Relaxed structures from a DFT study of Mn2(CO)10 adsorbed on hydroxylated α-Al2O3(0001), with 15.3 bridging OH per nm²

They can include metastable forms and reference structures, such as a clean host or a free molecule. Learned potentials proposed many of the starting structures, and made any amorphous part.

The free adsorbate (10 C, 2 Mn and 10 O atoms), relaxed in r2SCAN+rVV10:
22
pbc="F F F"
Mn -0.425 1.347 0.363
C -2.126 0.654 0.379
O -3.19 0.241 0.394
C -0.572 1.637 -1.444
O -0.67 1.835 -2.565
C -0.197 0.798 2.101
O -0.06 0.474 3.188
C -0.946 2.998 0.808
O -1.281 4.055 1.093
C 1.357 1.781 0.277
O 2.461 2.07 0.227
Mn 0.426 -1.347 -0.362
C 1.486 -0.523 -1.616
O 2.15 -0.029 -2.401
C -0.977 -1.317 -1.547
O -1.844 -1.317 -2.29
C 1.747 -1.117 0.892
O 2.576 -0.991 1.668
C 0.946 -2.998 -0.808
O 1.28 -4.055 -1.093
C -0.717 -1.913 0.959
O -1.424 -2.284 1.776

A slab (49 Al, 10 C, 21 H, 2 Mn and 94 O atoms), relaxed in r2SCAN+rVV10 with the first 35 atoms held:
176
Lattice="12.5758 0 0 -6.2879 10.891 0 0 0 31" pbc="T T F"
Al 0.001 0 5
Al 8.085 1.556 5
Al 3.594 3.112 5
Al -0.897 4.668 5
Al 7.187 6.224 5
Al 2.696 7.78 5
Al -1.796 9.335 5
O 11.002 0.59 5.137
O 1.299 1.069 5.137
O 3.871 1.453 5.137
O 6.511 2.146 5.137
O 9.383 2.625 5.137
O -0.621 3.009 5.137
O 2.019 3.702 5.137
O 4.892 4.181 5.137
O 7.464 4.565 5.137
O -2.472 5.258 5.137
O 0.401 5.737 5.137
O 2.972 6.121 5.137
O 5.612 6.814 5.137
O -4.091 7.293 5.137
O -1.519 7.677 5.137
O 1.121 8.369 5.137
O 3.994 8.848 5.137
O 6.565 9.233 5.137
O -3.37 9.925 5.137
O -0.498 10.404 5.137
O 2.074 10.789 5.137
Al 5.391 1.038 6.002
Al 0.899 2.594 6.002
Al 8.984 4.149 6.002
Al 4.492 5.705 6.002
Al 0.001 7.261 6.002
Al -4.49 8.817 6.002
Al 3.594 10.373 6.002
Al 2.694 0.521 6.281
Al 10.781 2.075 6.281
Al 6.289 3.631 6.281
Al 1.797 5.187 6.281
Al -2.694 6.742 6.281
Al 5.39 8.299 6.282
Al 0.9 9.854 6.281
O 4.274 0.066 7.28
O 6.79 0.559 7.277
O 9.601 0.932 7.279
O -0.216 1.624 7.28
O 2.297 2.117 7.276
O 5.108 2.49 7.278
O 7.87 3.175 7.282
O 10.382 3.672 7.278
O 0.614 4.048 7.278
O 3.379 4.734 7.28
O 5.891 5.226 7.277
O 8.699 5.601 7.28
O -1.117 6.292 7.283
O 1.398 6.783 7.279
O 4.208 7.156 7.279
O 6.97 7.844 7.28
O -3.094 8.339 7.282
O -0.286 8.712 7.281
O 2.48 9.4 7.28
O 4.996 9.893 7.28
O -4.775 10.267 7.281
Al 7.185 6.222 8.147
Al -1.797 9.338 8.148
Al 0.002 0.004 8.159
Al 8.09 1.55 8.152
Al 3.594 3.111 8.152
Al -0.897 4.667 8.153
Al 2.697 7.778 8.151
Al 5.389 1.042 8.609
Al 0.897 2.599 8.614
Al 8.981 4.144 8.611
Al 4.486 5.704 8.611
Al -0.005 7.266 8.613
Al -4.493 8.821 8.61
Al 3.6 10.371 8.614
O 8.367 0.117 9.463
O 11.196 0.469 9.47
O 1.111 0.965 9.46
O 3.873 1.685 9.456
O 6.7 2.026 9.469
O 9.204 2.516 9.468
O -0.622 3.24 9.464
O 2.204 3.602 9.46
O 4.709 4.076 9.467
O 7.458 4.778 9.461
O -2.293 5.147 9.467
O 0.206 5.64 9.47
O 2.969 6.346 9.464
O 5.794 6.694 9.47
O 8.289 7.188 9.47
O -1.533 7.907 9.47
O 1.306 8.259 9.465
O 3.812 8.741 9.47
O 6.572 9.442 9.476
O -3.19 9.822 9.479
O -0.679 10.3 9.459
Al 2.699 0.555 10.395
Al 10.797 2.067 10.387
Al 6.288 3.608 10.391
Al 1.793 5.19 10.389
Al -2.707 6.743 10.371
Al 5.396 8.291 10.395
Al 0.906 9.852 10.385
Al 0.011 0.004 10.739
Al 8.076 1.569 10.724
Al 3.575 3.148 10.726
Al -0.93 4.701 10.728
Al 7.148 6.2 10.713
Al 2.677 7.8 10.722
Al -1.803 9.378 10.711
O 4.089 0.004 11.621
O 6.947 0.438 11.61
H 4.835 0.627 11.647
O 9.617 1.092 11.568
O -0.412 1.539 11.618
O 2.421 2.039 11.56
H 0.354 2.138 11.643
O 5.11 2.643 11.566
O 7.67 3.087 11.63
O -2.042 3.556 11.617
H 8.427 3.696 11.647
O 0.611 4.234 11.572
O 3.168 4.666 11.628
O 6.032 5.079 11.611
O 8.706 5.779 11.554
O -1.347 6.24 11.623
O 1.545 6.677 11.609
H -0.589 6.85 11.643
O 4.215 7.32 11.573
O -2.997 8.284 11.624
O -0.278 8.873 11.553
O 2.277 9.32 11.629
O 5.171 9.763 11.615
H 3.027 9.939 11.649
O -4.732 10.557 11.64
H 3.914 5.289 11.653
O 6.744 7.699 11.657
H 7.582 8.172 11.698
H -4.312 9.709 11.812
H 7.338 0.143 12.435
H 2.664 1.717 12.429
H -1.63 3.263 12.433
H 6.422 4.802 12.444
H 1.934 6.391 12.439
H -2.599 7.962 12.439
H 9.788 1.347 12.474
H 5.25 2.891 12.479
H 0.794 4.473 12.48
H 8.879 5.967 12.476
H 4.378 7.593 12.476
H -0.112 9.093 12.468
H 5.546 9.521 12.464
O -1.474 8.986 14.301
O 6.793 9.66 14.318
O 3.366 2.149 14.507
O 8.625 6.795 14.598
C -2.246 9.577 14.903
C -4.858 9.992 14.898
C 3.152 1.163 15.052
C -3.911 7.266 15.641
Mn -3.427 10.528 15.929
C 1.661 0.363 17.116
C -2.082 10.822 17.141
O 5.839 8.626 17.227
O -0.863 7.701 17.274
C -1.999 7.823 17.284
Mn -3.827 7.993 17.32
C 6.957 8.395 17.252
O 0.917 0.83 17.846
O 5.048 0.134 17.886
C 8.492 6.441 18.169
O 8.325 5.446 18.711
C -3.68 8.991 18.856
O -3.586 9.594 19.821

A slab (49 Al, 10 C, 21 H, 2 Mn and 94 O atoms), relaxed in r2SCAN+rVV10 with the first 35 atoms held:
176
Lattice="12.5758 0 0 -6.2879 10.891 0 0 0 31" pbc="T T F"
Al 0.001 0 5
Al 8.085 1.556 5
Al 3.594 3.112 5
Al -0.897 4.668 5
Al 7.187 6.224 5
Al 2.696 7.78 5
Al -1.796 9.335 5
O 11.002 0.59 5.137
O 1.299 1.069 5.137
O 3.871 1.453 5.137
O 6.511 2.146 5.137
O 9.383 2.625 5.137
O -0.621 3.009 5.137
O 2.019 3.702 5.137
O 4.892 4.181 5.137
O 7.464 4.565 5.137
O -2.472 5.258 5.137
O 0.401 5.737 5.137
O 2.972 6.121 5.137
O 5.612 6.814 5.137
O -4.091 7.293 5.137
O -1.519 7.677 5.137
O 1.121 8.369 5.137
O 3.994 8.848 5.137
O 6.565 9.233 5.137
O -3.37 9.925 5.137
O -0.498 10.404 5.137
O 2.074 10.789 5.137
Al 5.391 1.038 6.002
Al 0.899 2.594 6.002
Al 8.984 4.149 6.002
Al 4.492 5.705 6.002
Al 0.001 7.261 6.002
Al -4.49 8.817 6.002
Al 3.594 10.373 6.002
Al 2.694 0.521 6.281
Al 10.781 2.075 6.281
Al 6.289 3.631 6.28
Al 1.797 5.187 6.281
Al -2.694 6.742 6.28
Al 5.39 8.299 6.281
Al 0.9 9.854 6.28
O 4.275 0.066 7.279
O 6.791 0.557 7.276
O 9.601 0.931 7.279
O -0.217 1.623 7.28
O 2.297 2.117 7.276
O 5.108 2.489 7.277
O 7.871 3.175 7.28
O 10.382 3.672 7.278
O 0.615 4.048 7.279
O 3.378 4.734 7.28
O 5.891 5.226 7.276
O 8.699 5.601 7.28
O -1.116 6.291 7.283
O 1.398 6.783 7.279
O 4.208 7.156 7.28
O 6.971 7.844 7.28
O -3.093 8.339 7.281
O -0.285 8.712 7.28
O 2.481 9.399 7.281
O 4.996 9.893 7.28
O -4.775 10.267 7.281
Al 8.09 1.55 8.15
Al 7.186 6.222 8.146
Al -1.796 9.337 8.146
Al 0.002 0.004 8.158
Al 3.594 3.111 8.152
Al -0.896 4.667 8.154
Al 2.696 7.777 8.153
Al 5.391 1.041 8.607
Al 0.896 2.6 8.614
Al 8.984 4.143 8.61
Al 4.485 5.704 8.611
Al -0.004 7.264 8.613
Al -4.493 8.82 8.609
Al 3.599 10.37 8.614
O 8.366 0.116 9.464
O 11.195 0.467 9.471
O 1.111 0.967 9.459
O 3.873 1.683 9.453
O 6.705 2.027 9.459
O 9.205 2.516 9.467
O -0.624 3.238 9.461
O 2.207 3.597 9.465
O 4.709 4.076 9.463
O 7.461 4.779 9.46
O -2.292 5.147 9.468
O 0.207 5.637 9.471
O 2.969 6.345 9.465
O 5.795 6.694 9.468
O 8.29 7.187 9.471
O -1.531 7.906 9.469
O 1.305 8.258 9.467
O 3.812 8.742 9.471
O 6.573 9.442 9.475
O -3.19 9.823 9.474
O -0.679 10.3 9.459
Al 2.698 0.554 10.384
Al 10.796 2.067 10.387
Al 6.292 3.61 10.38
Al 1.794 5.189 10.393
Al -2.704 6.743 10.373
Al 5.396 8.29 10.392
Al 0.905 9.85 10.39
Al 0.009 0.005 10.737
Al 8.076 1.567 10.72
Al 3.581 3.147 10.729
Al -0.927 4.698 10.731
Al 7.148 6.201 10.714
Al 2.677 7.799 10.725
Al -1.805 9.376 10.708
O 5.124 2.641 11.54
O 4.087 0.003 11.619
O 6.939 0.442 11.601
H 4.842 0.617 11.632
O 9.615 1.09 11.568
O -0.415 1.537 11.614
O 2.437 2.034 11.581
O 7.669 3.086 11.626
O -2.039 3.554 11.62
H 8.428 3.693 11.646
O 0.616 4.228 11.561
O 3.171 4.663 11.633
O 6.031 5.08 11.604
O 8.706 5.777 11.556
O -1.348 6.236 11.623
O 1.542 6.676 11.606
H -0.59 6.847 11.649
O 4.217 7.321 11.571
O -3.001 8.285 11.61
O -0.285 8.876 11.562
O 2.273 9.319 11.631
O 5.178 9.761 11.624
O -4.734 10.564 11.635
H 0.346 2.14 11.65
H 3.919 5.285 11.657
O 6.746 7.701 11.656
H 7.587 8.171 11.697
H 3.018 9.944 11.655
H -4.318 9.717 11.82
H 7.3 0.167 12.447
H 2.713 1.643 12.412
H -1.627 3.262 12.437
H 6.404 4.797 12.441
H 1.909 6.388 12.445
H 9.784 1.349 12.473
H 5.329 2.808 12.458
H 0.811 4.376 12.485
H 8.899 5.947 12.477
H 4.379 7.587 12.476
H -2.636 8.003 12.454
H -0.123 9.102 12.477
H 5.58 9.496 12.455
O -4.149 9.25 14.243
O 5.174 1.515 14.276
O 0.871 2.664 14.345
O -0.821 9.082 14.68
C 4.205 1.24 14.818
C -3.927 10.23 14.785
C 1.585 1.94 14.869
C -1.207 9.455 15.69
Mn 2.688 0.857 15.78
C 1.38 0.312 16.945
C 3.167 2.176 16.958
O -3.988 8.002 17.234
C 5.678 0.53 17.276
O 6.434 1.386 17.262
C -3.16 8.788 17.259
Mn -1.806 10.027 17.324
O 3.456 3.011 17.683
O -5.734 10.874 17.662
C -0.72 8.96 18.261
C -2.596 10.784 18.802
O -0.027 8.271 18.858
O 3.214 0.354 19.731

A slab (49 Al, 10 C, 21 H, 2 Mn and 94 O atoms), relaxed in r2SCAN+rVV10 with the first 35 atoms held:
176
Lattice="12.5758 0 0 -6.2879 10.891 0 0 0 31" pbc="T T F"
Al 0.001 0 5
Al 8.085 1.556 5
Al 3.594 3.112 5
Al -0.897 4.668 5
Al 7.187 6.224 5
Al 2.696 7.78 5
Al -1.796 9.335 5
O 11.002 0.59 5.137
O 1.299 1.069 5.137
O 3.871 1.453 5.137
O 6.511 2.146 5.137
O 9.383 2.625 5.137
O -0.621 3.009 5.137
O 2.019 3.702 5.137
O 4.892 4.181 5.137
O 7.464 4.565 5.137
O -2.472 5.258 5.137
O 0.401 5.737 5.137
O 2.972 6.121 5.137
O 5.612 6.814 5.137
O -4.091 7.293 5.137
O -1.519 7.677 5.137
O 1.121 8.369 5.137
O 3.994 8.848 5.137
O 6.565 9.233 5.137
O -3.37 9.925 5.137
O -0.498 10.404 5.137
O 2.074 10.789 5.137
Al 5.391 1.038 6.002
Al 0.899 2.594 6.002
Al 8.984 4.149 6.002
Al 4.492 5.705 6.002
Al 0.001 7.261 6.002
Al -4.49 8.817 6.002
Al 3.594 10.373 6.002
Al 2.695 0.519 6.28
Al 10.78 2.075 6.281
Al 6.289 3.631 6.28
Al 1.797 5.187 6.281
Al -2.694 6.742 6.281
Al 5.39 8.299 6.281
Al 0.899 9.854 6.28
O 4.275 0.066 7.279
O 6.789 0.56 7.277
O 9.597 0.933 7.279
O -0.216 1.622 7.28
O 2.297 2.115 7.278
O 5.106 2.489 7.279
O 7.869 3.177 7.28
O 10.382 3.671 7.278
O 0.615 4.045 7.279
O 3.377 4.733 7.28
O 5.891 5.226 7.277
O 8.7 5.6 7.279
O -1.115 6.289 7.281
O 1.399 6.783 7.28
O 4.208 7.157 7.279
O 6.971 7.845 7.279
O -3.092 8.339 7.277
O -0.283 8.712 7.279
O 2.478 9.4 7.281
O 4.992 9.894 7.278
O -4.775 10.268 7.278
Al 7.188 6.222 8.149
Al -1.795 9.335 8.148
Al 0.001 -0.001 8.151
Al 8.085 1.555 8.15
Al 3.594 3.11 8.151
Al -0.897 4.667 8.152
Al 2.696 7.778 8.152
Al 5.387 1.039 8.611
Al 0.895 2.594 8.612
Al 8.981 4.15 8.611
Al 4.489 5.706 8.61
Al -0.002 7.263 8.612
Al -4.494 8.818 8.61
Al 3.59 10.375 8.612
O 8.358 0.118 9.464
O 11.186 0.479 9.466
O 1.112 0.965 9.466
O 3.868 1.677 9.463
O 6.694 2.035 9.466
O 9.196 2.52 9.465
O -0.623 3.233 9.465
O 2.202 3.59 9.468
O 4.705 4.077 9.466
O 7.462 4.788 9.463
O -2.288 5.145 9.469
O 0.213 5.633 9.466
O 2.969 6.344 9.461
O 5.799 6.701 9.463
O 8.299 7.188 9.465
O -1.521 7.9 9.462
O 1.303 8.257 9.476
O 3.804 8.745 9.466
O 6.563 9.456 9.461
O -3.188 9.814 9.465
O -0.685 10.3 9.462
Al 2.695 0.518 10.386
Al 10.78 2.073 10.389
Al 6.289 3.629 10.385
Al 1.795 5.186 10.383
Al -2.694 6.741 10.386
Al 5.391 8.297 10.38
Al 0.897 9.852 10.39
Al 12.553 0.02 10.723
Al 8.064 1.576 10.721
Al 3.57 3.133 10.722
Al -0.919 4.688 10.726
Al 7.165 6.244 10.72
Al 2.676 7.8 10.726
Al -1.822 9.355 10.714
O 6.934 0.446 11.602
H 4.82 0.601 11.646
O 9.604 1.099 11.562
O -0.423 1.54 11.631
O 2.446 1.999 11.61
O 5.112 2.656 11.567
O 7.661 3.097 11.629
O -2.045 3.555 11.611
O 0.622 4.217 11.571
O 3.173 4.657 11.628
O 6.042 5.111 11.611
H 3.93 5.268 11.638
O 8.705 5.768 11.568
O -1.321 6.211 11.631
O 1.557 6.666 11.617
O 4.222 7.314 11.554
O 6.761 7.764 11.626
O -2.945 8.223 11.608
O -0.285 8.885 11.574
O 2.275 9.319 11.646
O 5.137 9.778 11.602
O -4.769 10.433 11.566
O -2.22 10.876 11.626
H 0.33 2.156 11.653
H 8.417 3.709 11.65
H -0.568 6.826 11.658
H 7.512 8.382 11.65
H 3.027 9.937 11.651
H 7.307 0.181 12.446
H 2.842 1.713 12.436
H -1.655 3.266 12.439
H 6.451 4.819 12.43
H 1.979 6.328 12.41
H -2.538 7.937 12.43
H 5.508 9.494 12.439
H 9.769 1.333 12.475
H 5.279 2.918 12.472
H 0.777 4.487 12.477
H 8.87 6.037 12.471
H 4.433 7.557 12.454
H -0.172 9.235 12.457
H -4.6 10.687 12.472
O 4.336 8.544 14.374
O 0.286 9.938 14.408
O 1.062 5.64 14.577
O 9.414 0.807 14.754
C 3.389 8.364 14.991
C 0.927 9.209 15.015
C 1.393 6.585 15.135
C 9.272 0.319 15.777
Mn 1.911 8.045 16.027
C 2.977 7.119 17.203
C 0.53 7.968 17.236
O 5.515 9.335 17.323
C 7.274 0.052 17.41
O 6.177 0.37 17.407
C 4.454 9.756 17.356
Mn 2.758 10.458 17.438
O 3.638 6.53 17.925
O -0.335 7.908 17.978
C 9.563 1.034 18.321
O 9.895 1.972 18.887
C 2.447 9.477 18.96
O 2.26 8.883 19.917

A slab (49 Al, 10 C, 21 H, 2 Mn and 94 O atoms), relaxed in r2SCAN+rVV10 with the first 35 atoms held:
176
Lattice="12.5758 0 0 -6.2879 10.891 0 0 0 31" pbc="T T F"
Al 0.001 0 5
Al 8.085 1.556 5
Al 3.594 3.112 5
Al -0.897 4.668 5
Al 7.187 6.224 5
Al 2.696 7.78 5
Al -1.796 9.335 5
O 11.002 0.59 5.137
O 1.299 1.069 5.137
O 3.871 1.453 5.137
O 6.511 2.146 5.137
O 9.383 2.625 5.137
O -0.621 3.009 5.137
O 2.019 3.702 5.137
O 4.892 4.181 5.137
O 7.464 4.565 5.137
O -2.472 5.258 5.137
O 0.401 5.737 5.137
O 2.972 6.121 5.137
O 5.612 6.814 5.137
O -4.091 7.293 5.137
O -1.519 7.677 5.137
O 1.121 8.369 5.137
O 3.994 8.848 5.137
O 6.565 9.233 5.137
O -3.37 9.925 5.137
O -0.498 10.404 5.137
O 2.074 10.789 5.137
Al 5.391 1.038 6.002
Al 0.899 2.594 6.002
Al 8.984 4.149 6.002
Al 4.492 5.705 6.002
Al 0.001 7.261 6.002
Al -4.49 8.817 6.002
Al 3.594 10.373 6.002
Al 2.696 0.519 6.281
Al 10.78 2.075 6.281
Al 6.289 3.631 6.281
Al 1.797 5.187 6.281
Al -2.694 6.742 6.281
Al 5.39 8.299 6.281
Al 0.899 9.854 6.28
O 4.276 0.065 7.28
O 6.789 0.558 7.277
O 9.598 0.933 7.279
O -0.216 1.621 7.28
O 2.297 2.116 7.279
O 5.107 2.489 7.278
O 7.869 3.177 7.28
O 10.382 3.671 7.277
O 0.615 4.045 7.279
O 3.376 4.732 7.282
O 5.89 5.227 7.278
O 8.699 5.601 7.279
O -1.114 6.289 7.279
O 1.399 6.783 7.278
O 4.208 7.156 7.28
O 6.97 7.845 7.281
O -3.092 8.338 7.278
O -0.283 8.712 7.279
O 2.479 9.401 7.28
O 4.992 9.894 7.278
O -4.774 10.268 7.279
Al -0.897 4.667 8.149
Al 0.001 -0.001 8.151
Al 8.087 1.554 8.15
Al 3.595 3.11 8.152
Al 7.188 6.222 8.152
Al 2.696 7.778 8.15
Al -1.795 9.334 8.15
Al 5.389 1.038 8.61
Al 0.896 2.596 8.611
Al 8.98 4.149 8.611
Al 4.488 5.706 8.612
Al -0.002 7.262 8.611
Al -4.494 8.817 8.611
Al 3.592 10.373 8.612
O 8.361 0.12 9.464
O 11.186 0.478 9.47
O 1.112 0.966 9.464
O 3.869 1.676 9.46
O 6.697 2.033 9.464
O 9.198 2.519 9.465
O -0.623 3.232 9.463
O 2.201 3.588 9.476
O 4.704 4.076 9.466
O 7.461 4.788 9.463
O -2.289 5.147 9.465
O 0.213 5.632 9.463
O 2.97 6.343 9.466
O 5.795 6.701 9.47
O 8.298 7.188 9.467
O -1.521 7.9 9.464
O 1.306 8.259 9.465
O 3.808 8.744 9.467
O 6.564 9.456 9.463
O -3.186 9.813 9.467
O -0.685 10.3 9.466
Al 2.694 0.518 10.378
Al 10.781 2.073 10.389
Al 6.29 3.628 10.384
Al 1.796 5.184 10.392
Al -2.694 6.741 10.386
Al 5.392 8.297 10.387
Al 0.9 9.852 10.385
Al 12.556 0.021 10.722
Al 8.064 1.576 10.721
Al 3.576 3.134 10.725
Al -0.924 4.685 10.716
Al 7.163 6.242 10.725
Al 2.673 7.799 10.72
Al -1.819 9.355 10.722
O 6.939 0.443 11.61
H 4.833 0.598 11.635
O 9.603 1.099 11.571
O -0.423 1.54 11.63
O 2.462 1.996 11.621
O 5.12 2.65 11.557
O 7.662 3.097 11.626
O -2.049 3.555 11.604
H 8.415 3.712 11.649
O 0.613 4.216 11.578
O 3.172 4.651 11.64
O 6.037 5.109 11.609
O 8.706 5.767 11.567
O -1.32 6.207 11.628
O 1.542 6.67 11.599
H -0.567 6.822 11.644
O 4.213 7.324 11.571
O 6.764 7.765 11.63
O -2.942 8.222 11.611
O -0.278 8.879 11.567
O 2.272 9.319 11.63
O 5.145 9.778 11.613
O -4.765 10.437 11.563
O -2.214 10.88 11.629
H 0.324 2.161 11.664
H 3.923 5.269 11.655
H 7.517 8.38 11.651
H 3.024 9.935 11.651
H 7.341 0.156 12.434
H 2.917 1.647 12.392
H -1.666 3.286 12.441
H 6.414 4.818 12.443
H 1.904 6.406 12.447
H -2.543 7.934 12.435
H 5.553 9.492 12.434
H 9.772 1.373 12.472
H 5.321 2.886 12.462
H 0.727 4.567 12.461
H 8.873 6.023 12.473
H 4.375 7.602 12.472
H -0.108 9.139 12.472
H -4.615 10.711 12.467
O 1.634 0.971 14.404
O 1.428 5.314 14.394
O 5.288 3.405 14.571
O -1.061 3.061 14.688
C 2.049 1.851 15.003
C 1.93 4.485 15.001
C 4.292 3.319 15.133
C -0.574 3.062 15.721
Mn 2.749 3.208 16.024
C 3.34 1.935 17.212
C 3.191 4.512 17.238
O 0.48 0.111 17.31
C 0.375 1.248 17.332
Mn 0.178 3.074 17.398
C 0.211 4.911 17.364
O 0.213 6.053 17.358
O 3.718 1.143 17.942
O 3.482 5.325 17.986
C -1.392 2.997 18.25
O 10.178 2.947 18.795
C 1.18 3.102 18.937
O 1.785 3.116 19.906
